Relaxed structures from a DFT study of interstitial H near the interface of HfO2/SiO2 on Si(001)

They can include metastable forms and reference structures, such as a clean host or a free molecule. Learned potentials proposed many of the starting structures, and made any amorphous part.

A periodic cell (H5Hf33O130Si122, net moment 1 μB), relaxed in HSE06:
290
Lattice="10.8885 0 0 0 10.8885 0 1.0762 -0.3654 37.9438" pbc="T T T"
O 2.855 2.727 0.158
O 8.319 8.118 0.213
Si 4.03 3.853 0.289
Si 9.463 9.27 0.262
Si 1.594 1.73 0.421
Si 2.008 7.056 0.367
Si 4.105 9.393 0.419
Si 7.199 6.98 0.497
Si 7.507 1.803 0.576
Si 9.172 3.577 0.619
Si 0.247 8.15 1.535
Si 2.827 0.053 1.613
Si 8.483 0.021 1.71
Si 5.672 2.79 1.657
Si 3.023 5.466 1.713
Si 5.632 8.203 1.744
Si 8.298 5.389 1.799
Si 0.099 2.764 1.852
Si 4.272 1.38 2.964
Si 9.787 6.796 2.98
Si 1.528 9.534 2.995
Si 7.038 9.577 3.043
Si 1.56 4.158 3.065
Si 4.34 6.805 3.121
Si 9.78 1.297 3.191
Si 6.918 4.114 3.165
Si 5.635 0.042 4.37
Si 2.931 2.735 4.361
Si 8.345 2.712 4.434
Si 0.203 5.487 4.426
Si 2.911 8.193 4.378
Si 8.413 8.165 4.351
Si 5.634 5.479 4.54
Si 0.255 10.839 4.488
Si 4.276 9.572 5.741
Si 1.602 1.38 5.776
Si 6.974 1.378 5.78
Si 4.23 4.085 5.792
Si 9.721 4.1 5.772
Si 1.542 6.857 5.761
Si 7.057 6.859 5.792
Si 9.729 9.503 5.784
Si 2.947 0.029 7.148
Si 8.363 0.006 7.099
Si 0.206 2.728 7.118
Si 5.63 2.748 7.138
Si 2.852 5.457 7.099
Si 5.68 8.254 7.098
Si 8.375 5.457 7.162
Si 11.084 8.165 7.152
H 5.404 5.732 7.514
Si 4.404 6.703 8.37
Si 9.736 1.342 8.465
Si 4.319 1.379 8.514
Si 1.548 4.105 8.489
Si 7.01 4.07 8.512
Si 9.745 6.803 8.526
Si 1.593 9.507 8.479
Si 7.039 9.562 8.501
Si 11.078 -0.043 9.815
Si 8.369 2.682 9.841
Si 2.959 2.781 9.826
Si 2.982 8.152 9.825
Si 5.7 0.029 9.861
Si 5.681 5.408 9.914
Si 11.095 5.436 9.877
Si 8.372 8.172 9.866
Si 1.571 1.368 11.058
Si 9.69 4.072 11.187
Si 1.605 6.807 11.193
Si 7.005 6.818 11.232
Si 4.37 9.515 11.174
Si 7.039 1.35 11.281
Si 4.313 4.085 11.287
Si 9.717 9.527 11.252
Si 2.975 0.066 12.379
Si 11.069 2.644 12.418
Si 8.352 5.448 12.57
Si 2.969 5.51 12.601
Si 5.689 8.179 12.628
Si 11.126 8.163 12.556
Si 8.339 -0.051 12.685
Si 5.687 2.712 12.655
Si 1.536 4.029 13.696
Si 1.68 9.595 13.729
Si 4.286 1.289 13.915
Si 9.793 1.314 13.912
Si 9.748 6.806 13.916
Si 7.018 4.112 14.018
Si 4.263 6.913 14.039
Si 7.014 9.472 14.147
Si 2.631 2.505 15.048
Si 0.568 0.174 15.143
Si 10.943 5.167 15.055
Si 8.732 2.956 15.174
Si 3.29 8.767 15.208
Si 5.105 10.386 15.226
Si 5.863 5.76 15.301
Si 8.254 7.837 15.449
O 1.572 1.382 15.581
O 9.844 4.075 15.651
O 7.074 6.756 15.745
H 0.84 5.785 16.145
O 3.049 3.319 16.39
O 8.184 2.183 16.505
O 11.215 10.243 16.545
H 5.374 -0.067 16.626
O 5.126 5.409 16.71
O 2.505 8.657 16.676
O 8.922 8.091 16.936
Si 1.298 9.365 17.521
Si 2.589 3.384 17.938
O 6.482 3.551 17.872
Si 7.866 2.722 17.996
O 10.047 5.924 17.985
O 1.073 3.99 18.071
Si 5.319 4.645 18.11
Si 9.8 7.512 18.182
O 11.237 8.252 18.206
O 9.225 3.487 18.479
O 2.665 1.904 18.555
O 3.832 4.204 18.611
Si 10.505 4.503 18.637
O 1.97 10.267 18.683
O 7.457 1.519 18.968
O 5.945 5.562 19.288
Si 2.063 0.768 19.513
O 9.028 7.759 19.616
O 11.448 1.273 19.884
O 6.661 10.09 19.973
O 10.712 4.74 20.209
Si 7.528 0.559 20.25
O 9.122 0.27 20.443
Si 6.374 5.195 20.806
O 2.927 0.606 20.861
Si 10.387 1.042 21.052
O 7.815 4.544 21.093
Si 9.197 7.997 21.214
Hf 5.991 8.811 21.296
O 5.268 4.175 21.441
O 6.366 6.671 21.498
O 7.068 1.22 21.64
O 10.353 8.958 21.612
O 3.242 5.78 21.672
Hf 9.709 4.477 21.822
O 10.03 2.426 21.893
O 4.147 8.248 21.878
O 7.848 8.566 22.028
O 9.312 6.585 22.061
O 2.842 3.169 22.175
Si 3.878 4.39 22.199
O 1.553 7.724 22.152
O 11.038 0.293 22.333
Si 3.012 7.209 22.372
O 5.412 10.273 22.578
Hf 3.129 1.056 22.774
O 11.27 4.821 23.149
Hf 0.693 9.253 23.129
Hf 7.572 6.649 23.32
O 2.59 9.979 23.281
Hf 6.573 0.864 23.527
O 4.884 1.953 23.573
O 1.578 1.838 23.721
O 6.463 5.027 23.828
Hf 10.43 1.562 23.949
O 3.833 4.621 23.852
O 8.848 4.882 23.943
O 8.4 2.002 24.003
O 3.344 7.232 24.044
O 5.875 7.625 24.042
Hf 4.438 9.213 24.127
Hf 1.836 3.848 24.178
Hf 10.417 6.051 24.728
O 11.455 7.847 24.66
O 10.634 10.631 24.734
O 8.719 7.455 24.779
O 6.213 10.172 24.896
Hf 7.493 3.626 25.016
Hf 5.036 5.937 24.992
O 3.705 0.349 25.069
O 10.997 3.081 25.259
O 6.568 1.695 25.528
O 1.367 5.502 25.455
Hf 4.53 2.206 25.708
O 2.706 3.024 25.893
O 5.577 4.026 25.933
Hf 2.149 7.334 26.011
O 3.702 8.791 26.026
O 6.689 6.287 26.331
O 3.747 6.043 26.509
O 8.603 9.783 26.52
O 9.779 6.013 26.604
Hf 6.821 -0.228 26.756
Hf 8.295 7.596 26.78
Hf 10.522 10.445 26.789
O 1.452 0.789 26.859
O 7.978 3.771 26.912
O 1.275 9.138 26.872
Hf 3.014 10.487 26.912
O 9.923 1.472 27.046
Hf 0.93 2.727 27.161
O 4.685 0.916 27.349
O 6.5 8.842 27.564
Hf 6.503 4.935 27.899
O 9.969 7.949 28.019
O 1.935 6.917 28.066
O 7.253 1.156 28.184
O 10.379 3.93 28.203
O 2.234 3.801 28.321
Hf 8.866 2.514 28.382
O 4.902 3.698 28.471
Hf 3.372 5.484 28.493
O 8.019 6.19 28.546
Hf 9.951 5.874 28.745
O 5.21 6.415 28.847
O 2.768 9.732 28.874
O 10.616 10.343 28.869
Hf 0.826 8.526 28.975
Hf 5.588 1.896 29.204
O 0.915 1.884 29.361
O 7.291 3.482 29.411
Hf 5.762 8.353 29.393
O 5.396 10.504 29.651
O 3.722 1.525 29.9
O 11.059 6.952 30.11
Hf 2.349 2.987 30.204
O 9.26 1.884 30.268
O 2.887 5.121 30.376
O 7.371 8.233 30.379
Hf 3.6 10.384 30.526
Hf 10.886 0.5 30.583
O 9.538 4.658 30.763
O 4.41 8.502 30.899
O 0.9 9.373 30.882
O 5.849 2.505 31.247
Hf 7.922 3.255 31.401
O 1.936 0.862 31.606
O 1.061 3.7 31.668
Si 7.712 8.423 31.944
Si 10.581 4.508 31.976
O 3.508 3.403 32.062
O 7.069 4.934 32.094
Hf 11.159 7.878 32.139
O 9.171 7.86 32.194
O 9.877 0.11 32.278
O 2.399 7.227 32.258
O 7.466 9.966 32.329
Si 4.824 2.608 32.514
Hf 2.516 5.202 32.46
O 7.816 1.721 32.635
O 11.242 5.827 32.614
O 3.205 9.854 32.7
O 6.51 7.603 32.761
Si 8.411 0.262 32.931
O 4.241 1.131 32.879
Si 2.733 0.486 32.995
O 4.732 5.969 32.952
Hf 4.056 7.969 32.962
O 9.779 3.605 33.092
Si 6.38 5.954 33.102
O 5.423 3.313 33.855
O 11.181 8.72 33.934
O 1.914 0.792 34.315
O 2.438 5.226 34.419
O 7.186 5.853 34.515
O 8.264 0.081 34.553
Si 9.987 3.447 34.75
O 3.416 7.639 34.817
O 11.509 2.891 35.099
O 3.483 2.53 35.341
O 8.796 2.513 35.269
O 9.625 4.915 35.305
O 9.259 7.466 35.253
Si 5.106 2.792 35.382
Si 2.446 6.475 35.44
Si 10.751 8.144 35.367
O 6.201 1.576 35.52
Si 1.952 1.954 35.455
Si 8.479 6.068 35.486
Si 7.812 1.252 35.567
O 11.829 7 35.733
O 5.428 3.793 36.629
O 10.796 9.222 36.611
O 1.866 1.258 36.914
O 2.871 5.908 36.903
O 7.853 6.011 36.981
O 8.145 0.8 37.07
H 10.724 3.634 37.231
H 5.829 9.601 37.153
O 4.103 7.893 37.89

A periodic cell (H9Hf66O260Si244, charge +1), relaxed in HSE06:
579
Lattice="10.8885 10.8885 0 -10.8885 10.8885 0 1.0762 -0.3654 37.9438" pbc="T T T"
O -2.557 8.116 0.219
O -8.022 13.616 0.166
O 2.866 13.616 0.166
O -2.552 19.004 0.223
Si -1.415 9.268 0.257
Si -6.845 14.738 0.282
Si 4.04 14.744 0.279
Si -1.409 20.157 0.252
Si 1.606 1.728 0.417
Si 2.014 7.054 0.363
Si -6.762 9.393 0.419
Si 4.115 9.394 0.418
Si 1.603 12.62 0.416
Si 2.029 17.945 0.356
Si -3.675 6.974 0.492
Si -3.672 17.863 0.49
Si -1.695 3.58 0.612
Si -3.372 12.683 0.573
Si 7.52 12.691 0.565
Si -1.701 14.461 0.614
Si 0.254 8.148 1.538
Si 0.271 19.042 1.523
Si -8.045 10.943 1.614
Si 2.838 10.945 1.615
Si 5.688 13.683 1.645
Si 3.034 5.461 1.707
Si -5.241 8.194 1.744
Si 5.648 8.199 1.734
Si -2.396 10.904 1.711
Si 8.501 10.913 1.7
Si -5.205 13.671 1.657
Si 3.036 16.353 1.711
Si -2.567 5.389 1.796
Si -2.568 16.274 1.796
Si 0.113 2.765 1.851
Si 0.11 13.652 1.853
Si -1.092 6.798 2.989
Si -9.344 9.533 2.987
Si 1.533 9.537 2.99
Si -3.844 9.572 3.042
Si 7.051 9.58 3.023
Si -6.605 12.266 2.973
Si 4.279 12.287 2.954
Si -1.065 17.678 2.961
Si 1.572 4.162 3.061
Si -6.538 6.802 3.118
Si 4.352 6.804 3.107
Si 1.569 15.049 3.06
Si -1.093 1.296 3.185
Si -3.955 4.115 3.151
Si -1.098 12.182 3.186
Si -3.953 14.997 3.154
Si 5.655 10.951 4.344
Si -2.429 19.07 4.315
Si -2.528 2.716 4.423
Si 0.22 5.489 4.429
Si -7.967 8.191 4.377
Si -2.477 8.164 4.363
Si 2.917 8.182 4.366
Si -5.251 10.913 4.377
Si -7.949 13.629 4.367
Si -2.534 13.595 4.432
Si 2.937 13.632 4.369
Si 0.224 16.379 4.432
Si -5.238 5.47 4.528
Si 5.644 5.474 4.521
Si -10.612 10.841 4.479
Si 0.262 10.835 4.489
Si 4.263 9.604 5.695
Si -3.752 17.708 5.723
Si -1.15 4.096 5.765
Si 4.27 4.073 5.796
Si -3.826 6.837 5.796
Si 1.562 6.856 5.772
Si -6.595 9.542 5.753
Si -1.15 9.499 5.786
Si -3.899 12.247 5.771
Si -9.269 12.261 5.779
Si 1.609 12.264 5.774
Si 6.992 12.268 5.769
Si -1.148 14.979 5.762
Si 4.258 14.974 5.793
Si 1.579 17.733 5.769
Si -1.127 20.389 5.779
Si 5.897 8.423 6.898
Si 0.208 2.715 7.116
Si 2.85 5.41 7.102
Si -5.223 8.19 7.13
Si -2.523 10.883 7.108
Si 8.397 10.911 7.086
Si -5.248 13.604 7.135
Si 0.218 13.617 7.125
Si 5.643 13.625 7.13
Si 2.916 16.361 7.128
Si -2.494 5.448 7.155
Si 0.198 8.156 7.16
Si -7.931 10.902 7.152
Si 2.953 10.919 7.16
Si -2.481 16.338 7.163
Si 0.22 19.047 7.154
H 5.061 7.383 7.772
Si -1.161 1.366 8.475
Si -3.886 4.084 8.491
Si 1.531 4.079 8.503
Si -6.589 6.809 8.482
Si -1.149 6.804 8.533
Si -9.31 9.527 8.491
Si -3.859 9.544 8.495
Si 1.561 9.532 8.48
Si 7.088 9.601 8.523
Si -1.17 12.25 8.465
Si -6.572 12.258 8.521
Si 4.318 12.28 8.514
Si -3.886 14.961 8.48
Si 1.565 15.004 8.479
Si -1.128 17.694 8.526
Si 4.064 6.576 8.715
Si 2.95 2.764 9.839
Si 0.167 10.87 9.825
Si 11.058 10.858 9.822
Si -2.537 13.593 9.849
Si 8.345 13.593 9.847
Si 2.953 13.676 9.832
Si -5.239 5.445 9.855
Si 0.196 5.435 9.885
Si 5.668 5.373 9.924
Si -7.932 8.178 9.851
Si -2.524 8.175 9.874
Si 2.898 8.212 9.908
Si 8.378 8.161 9.872
Si -5.192 10.906 9.866
Si 5.686 10.923 9.864
Si 0.217 16.326 9.88
Si 1.558 1.364 11.076
Si 1.564 12.267 11.063
Si -1.211 4.077 11.197
Si -3.902 6.813 11.215
Si 1.556 6.804 11.243
Si 6.985 6.82 11.223
Si -6.531 9.528 11.193
Si 4.368 9.534 11.203
Si -1.201 14.971 11.187
Si 1.589 17.708 11.21
Si 4.3 4.059 11.31
Si -1.185 9.535 11.258
Si 9.706 9.533 11.262
Si -3.862 12.242 11.282
Si 7.027 12.246 11.286
Si 4.318 14.994 11.264
Si 0.17 2.646 12.428
Si -7.918 10.963 12.401
Si 2.967 10.974 12.395
Si 0.173 13.538 12.425
Si -2.557 5.459 12.571
Si 2.96 5.509 12.616
Si -5.208 8.176 12.63
Si 0.203 8.174 12.59
Si 5.681 8.177 12.64
Si -2.549 16.346 12.568
Si 2.965 16.403 12.598
Si 0.222 19.055 12.572
Si -2.559 10.845 12.693
Si 8.329 10.844 12.691
Si -5.208 13.59 12.68
Si 5.674 13.618 12.654
Si 1.523 4.034 13.706
Si -9.221 9.597 13.739
Si 1.669 9.602 13.735
Si 1.53 14.93 13.694
Si -1.169 6.809 13.932
Si -6.614 12.184 13.94
Si -1.103 12.207 13.916
Si 4.277 12.201 13.923
Si 9.784 12.204 13.92
Si -1.158 17.701 13.922
Si -6.64 6.918 14.042
Si -3.876 15.008 14.021
Si 7.007 15.008 14.022
Si 4.249 6.919 14.051
Si -3.886 9.473 14.147
Si 7.006 9.477 14.151
Si 2.616 2.512 15.067
Si 0.039 5.174 15.064
Si 2.617 13.409 15.059
Si 0.046 16.065 15.057
Si 0.558 0.176 15.157
Si -2.17 2.959 15.18
Si -7.614 8.767 15.217
Si 3.277 8.778 15.215
Si -5.792 10.386 15.237
Si 5.097 10.402 15.225
Si 0.56 11.071 15.154
Si -2.162 13.851 15.179
Si -5.043 5.764 15.312
Si 5.853 5.763 15.312
Si -2.653 7.841 15.466
Si 8.244 7.841 15.462
O 1.555 1.39 15.591
O 1.56 12.283 15.584
O -1.047 14.967 15.648
O -1.055 4.076 15.651
O -3.836 6.764 15.758
O 7.062 6.762 15.751
H 0.828 5.797 16.147
H 0.832 16.691 16.14
O 3.036 3.331 16.4
O 3.037 14.222 16.396
O 0.319 10.247 16.549
O -2.72 13.081 16.503
O 8.167 13.076 16.505
H -5.509 10.812 16.636
H 5.379 10.83 16.624
O 0.317 21.13 16.552
O 5.117 5.404 16.715
O 2.495 8.66 16.678
O 5.109 16.293 16.715
O 2.492 19.539 16.68
O -1.98 8.099 16.945
O -1.975 18.986 16.942
Si 1.289 9.367 17.53
Si 1.289 20.253 17.532
Si 2.576 14.278 17.948
O -4.424 14.433 17.879
O 6.467 14.439 17.875
Si 2.576 3.391 17.951
O -0.854 5.926 17.98
Si -3.035 13.611 18.001
Si 7.853 13.612 18.002
O -0.851 16.815 17.979
O 1.059 3.996 18.071
Si 5.309 4.645 18.121
O 1.06 14.884 18.069
Si 5.307 15.534 18.12
Si -1.099 7.513 18.191
O 0.338 8.252 18.205
Si -1.098 18.401 18.192
O 0.339 19.141 18.214
O -1.675 3.49 18.474
O -1.675 14.38 18.473
O 3.818 4.214 18.619
Si -0.397 4.507 18.641
O -8.232 12.798 18.559
O 2.654 12.794 18.551
O 3.819 15.097 18.619
Si -0.396 15.396 18.64
O -8.92 10.271 18.682
O 1.965 10.27 18.684
O -3.434 12.399 18.962
O 7.447 12.404 18.966
O -4.949 5.565 19.29
O 5.942 5.565 19.29
Si -8.829 11.659 19.519
Si 2.058 11.66 19.517
O -1.87 7.759 19.62
O -1.873 18.645 19.619
O 0.555 1.271 19.884
O 0.555 12.162 19.884
O -4.231 10.086 19.971
O 6.656 10.087 19.972
O -0.187 4.746 20.21
O -0.187 15.634 20.209
Si -3.363 11.444 20.25
Si 7.523 11.445 20.251
O -1.769 11.157 20.438
O 9.118 11.159 20.436
Si -4.516 5.197 20.809
Si -4.515 16.086 20.81
O -7.963 11.494 20.862
O 2.927 11.497 20.86
Si -0.508 1.041 21.052
O -3.076 4.543 21.088
Si -0.507 11.93 21.053
O -3.075 15.431 21.089
Si -1.696 7.999 21.22
Si -1.696 18.887 21.219
Hf -4.9 8.812 21.3
Hf 5.989 8.812 21.301
O -5.622 15.064 21.439
O 5.266 15.064 21.44
O -4.522 6.673 21.499
O 6.367 6.673 21.5
O -0.535 8.957 21.607
O -3.822 12.107 21.638
O 7.066 12.106 21.64
O -0.534 19.845 21.603
O 3.24 5.778 21.672
O 3.241 16.667 21.671
Hf -1.185 4.476 21.828
Hf -1.184 15.365 21.828
O -0.863 2.426 21.891
O -6.744 8.246 21.876
O 4.144 8.246 21.874
O -0.862 13.315 21.892
O -3.042 8.57 22.034
O 7.847 8.571 22.033
O -1.581 6.586 22.064
O -1.581 17.475 22.064
O 2.843 3.168 22.175
Si 3.877 4.389 22.2
O 1.551 7.723 22.151
O 2.842 14.056 22.175
Si 3.877 15.278 22.199
O 1.55 18.611 22.15
O 0.141 0.291 22.334
O 0.145 11.18 22.333
Si 3.01 7.208 22.372
Si 3.01 18.097 22.372
O -5.483 10.276 22.578
O 5.405 10.276 22.579
Hf -7.758 11.943 22.778
Hf 3.13 11.944 22.777
O 0.38 4.821 23.148
Hf 0.692 9.252 23.128
O 0.381 15.709 23.148
Hf 0.691 20.14 23.127
Hf -3.318 6.652 23.325
O -8.302 9.978 23.28
O 2.588 9.979 23.279
Hf -3.318 17.54 23.325
Hf -4.317 11.753 23.528
Hf 6.571 11.752 23.529
O -6.004 12.843 23.575
O 4.884 12.843 23.575
O 1.575 1.836 23.719
O 1.577 12.725 23.72
O -4.426 5.028 23.827
O -4.426 15.916 23.827
Hf -0.46 1.56 23.95
O 3.831 4.621 23.853
O -2.042 4.882 23.943
Hf -0.459 12.448 23.95
O 3.831 15.51 23.852
O -2.042 15.77 23.942
O 3.343 7.232 24.044
O -5.016 7.627 24.042
O 5.873 7.627 24.041
O -2.49 12.891 24.002
O 8.398 12.891 24.003
O 3.343 18.12 24.044
Hf -6.453 9.213 24.127
Hf 4.435 9.213 24.129
Hf 1.834 3.847 24.177
Hf 1.835 14.735 24.177
Hf -0.471 6.049 24.729
O 0.566 7.845 24.66
O -0.254 10.63 24.734
O 10.633 10.63 24.734
Hf -0.471 16.938 24.729
O 0.566 18.734 24.659
O -2.168 7.455 24.781
O -2.168 18.344 24.781
O -4.676 10.171 24.895
O 6.212 10.171 24.896
Hf 5.035 5.937 24.991
Hf -3.397 14.514 25.016
Hf 7.491 14.514 25.016
Hf 5.035 16.825 24.991
O -7.184 11.237 25.065
O 3.705 11.236 25.067
O 0.108 3.081 25.259
O 0.108 13.969 25.259
O 1.368 5.501 25.454
O -4.321 12.583 25.528
O 6.567 12.583 25.529
O 1.368 16.39 25.454
Hf -6.359 13.095 25.708
Hf 4.529 13.095 25.709
O 2.705 3.023 25.892
O 2.705 13.911 25.892
O -5.311 14.914 25.933
O 5.577 14.914 25.932
Hf 2.148 7.332 26.01
O -7.187 8.791 26.025
O 3.701 8.79 26.027
Hf 2.148 18.221 26.009
O -4.198 6.285 26.33
O 6.69 6.285 26.33
O 3.747 6.043 26.509
O -2.285 9.782 26.519
O 8.604 9.782 26.519
O 3.747 16.932 26.509
O -1.109 6.011 26.605
O -1.109 16.9 26.605
Hf -2.593 7.596 26.781
Hf 8.295 7.596 26.781
Hf -0.366 10.444 26.788
Hf 10.522 10.444 26.788
Hf -4.067 10.658 26.755
Hf 6.821 10.658 26.756
O 1.451 0.789 26.859
O -2.91 3.769 26.912
O 1.275 9.136 26.872
Hf -7.875 10.487 26.91
Hf 3.014 10.486 26.912
O 1.452 11.677 26.86
O -2.91 14.657 26.912
O 1.274 20.025 26.871
O -0.964 1.472 27.044
O -0.964 12.36 27.044
Hf 0.93 2.726 27.159
Hf 0.93 13.614 27.16
O -6.204 11.803 27.348
O 4.684 11.803 27.349
O -4.386 8.838 27.563
O 6.503 8.837 27.564
Hf -4.385 4.934 27.898
Hf -4.385 15.822 27.898
O -0.919 7.947 28.019
O -0.919 18.835 28.019
O 1.933 6.913 28.066
O 1.933 17.802 28.065
O -0.509 3.928 28.204
O -3.635 12.042 28.183
O 7.254 12.042 28.183
O -0.509 14.816 28.204
O 2.235 3.799 28.321
O 2.235 14.687 28.32
Hf -2.023 13.4 28.38
Hf 8.866 13.401 28.38
Hf 3.372 5.483 28.492
O -2.869 6.188 28.547
O -5.986 14.583 28.471
O 4.902 14.583 28.471
Hf 3.372 16.372 28.491
O -2.869 17.076 28.547
Hf -0.937 5.873 28.744
Hf -0.937 16.761 28.743
O -5.678 6.413 28.847
O 5.211 6.412 28.847
O -8.121 9.729 28.871
O 2.768 9.728 28.873
O -0.272 10.341 28.869
O 10.617 10.341 28.869
Hf 0.827 8.524 28.973
Hf 0.827 19.413 28.972
Hf -5.3 12.782 29.201
Hf 5.589 12.782 29.201
O 0.917 1.882 29.363
Hf -5.122 8.349 29.392
Hf 5.766 8.349 29.392
O 0.917 12.77 29.363
O -3.597 14.367 29.411
O 7.292 14.368 29.411
O -5.492 10.498 29.648
O 5.397 10.497 29.648
O -7.164 12.409 29.903
O 3.725 12.409 29.903
O 0.17 6.951 30.112
O 0.17 17.839 30.111
Hf 2.352 2.985 30.203
Hf 2.352 13.873 30.202
O -1.629 12.769 30.268
O 9.26 12.77 30.268
O 2.889 5.12 30.377
O -3.513 8.233 30.38
O 7.375 8.231 30.38
O 2.889 16.008 30.376
Hf -7.288 10.379 30.522
Hf 3.601 10.379 30.523
Hf -0.001 11.386 30.581
Hf 10.888 11.386 30.581
O -1.348 4.653 30.767
O -1.349 15.541 30.767
O -6.476 8.497 30.899
O 4.414 8.497 30.901
O 0.905 9.37 30.881
O 0.906 20.259 30.88
O -5.034 13.387 31.247
O 5.854 13.387 31.246
Hf -2.964 14.138 31.397
Hf 7.925 14.139 31.397
O 1.94 0.859 31.609
O 1.94 11.746 31.608
O 1.066 3.698 31.669
O 1.066 14.586 31.669
Si -3.173 8.423 31.944
Si 7.716 8.422 31.944
Si -0.303 4.504 31.977
Si -0.303 15.392 31.976
O 3.514 3.402 32.062
O -3.813 4.93 32.097
Hf 0.273 7.873 32.134
O 3.514 14.29 32.06
O -3.814 15.818 32.097
Hf 0.275 18.761 32.131
O -1.715 7.861 32.2
O -1.713 18.75 32.199
O 2.403 7.225 32.261
O -3.421 9.965 32.332
O 7.467 9.965 32.33
O -1.007 10.996 32.279
O 9.881 10.995 32.279
O 2.403 18.113 32.258
Hf 2.519 5.2 32.456
Si -6.061 13.494 32.513
Si 4.828 13.493 32.511
Hf 2.52 16.088 32.455
O 0.357 5.824 32.616
O -3.066 12.611 32.643
O 7.822 12.611 32.642
O 0.357 16.712 32.615
O -7.677 9.851 32.7
O 3.211 9.851 32.702
O -4.375 7.601 32.763
O 6.515 7.601 32.763
Si -2.473 11.149 32.931
Si 8.415 11.149 32.929
O -6.644 12.02 32.888
O 4.244 12.02 32.887
O 4.738 5.966 32.955
Hf -6.826 7.967 32.956
Hf 4.062 7.967 32.958
Si -8.15 11.371 32.995
Si 2.738 11.371 32.995
O 4.738 16.854 32.954
O -1.099 3.6 33.097
Si -4.503 5.952 33.101
Si 6.385 5.952 33.101
O -1.099 14.488 33.097
O 0.302 8.715 33.934
O -5.459 14.199 33.854
O 5.429 14.199 33.852
O 0.305 19.602 33.931
O 1.922 0.788 34.318
O 1.921 11.676 34.318
O 2.443 5.222 34.421
O 2.442 16.11 34.419
O -3.695 5.852 34.517
O -3.695 16.74 34.516
O -2.616 10.967 34.555
O 8.271 10.967 34.553
Si -0.892 3.444 34.75
O 3.425 7.638 34.821
Si -0.893 14.331 34.75
O 3.424 18.527 34.817
O 0.629 2.887 35.109
O 0.628 13.776 35.108
O -1.254 4.911 35.31
O -1.621 7.463 35.261
O -2.082 13.399 35.28
O 3.49 13.416 35.35
O 8.807 13.399 35.279
O -1.253 15.799 35.31
O -1.619 18.351 35.258
O 3.491 2.528 35.352
Si 2.453 6.474 35.435
Si -0.128 8.14 35.364
Si -5.774 13.678 35.378
Si 5.113 13.68 35.376
Si 2.455 17.362 35.432
Si -0.126 19.027 35.361
Si 1.961 1.951 35.454
Si -2.4 6.063 35.482
O -4.679 12.464 35.526
O 6.209 12.467 35.526
Si 1.96 12.84 35.453
Si -2.399 16.952 35.48
Si -3.068 12.138 35.565
Si 7.82 12.139 35.563
O 0.949 6.998 35.742
O 0.951 17.886 35.742
O -0.082 9.22 36.611
O -5.449 14.679 36.628
O 5.434 14.684 36.624
O -0.083 20.11 36.606
O 1.877 1.253 36.917
O 2.88 5.908 36.903
O 1.876 12.142 36.916
O 2.887 16.795 36.898
O -3.025 6.005 36.982
O -3.023 16.896 36.981
O -2.739 11.683 37.072
O 8.151 11.683 37.069
H -0.132 3.647 37.233
H -5.034 9.607 37.16
H 5.837 9.602 37.153
H -0.142 14.528 37.234
O -6.764 7.895 37.889
O 4.106 7.897 37.902
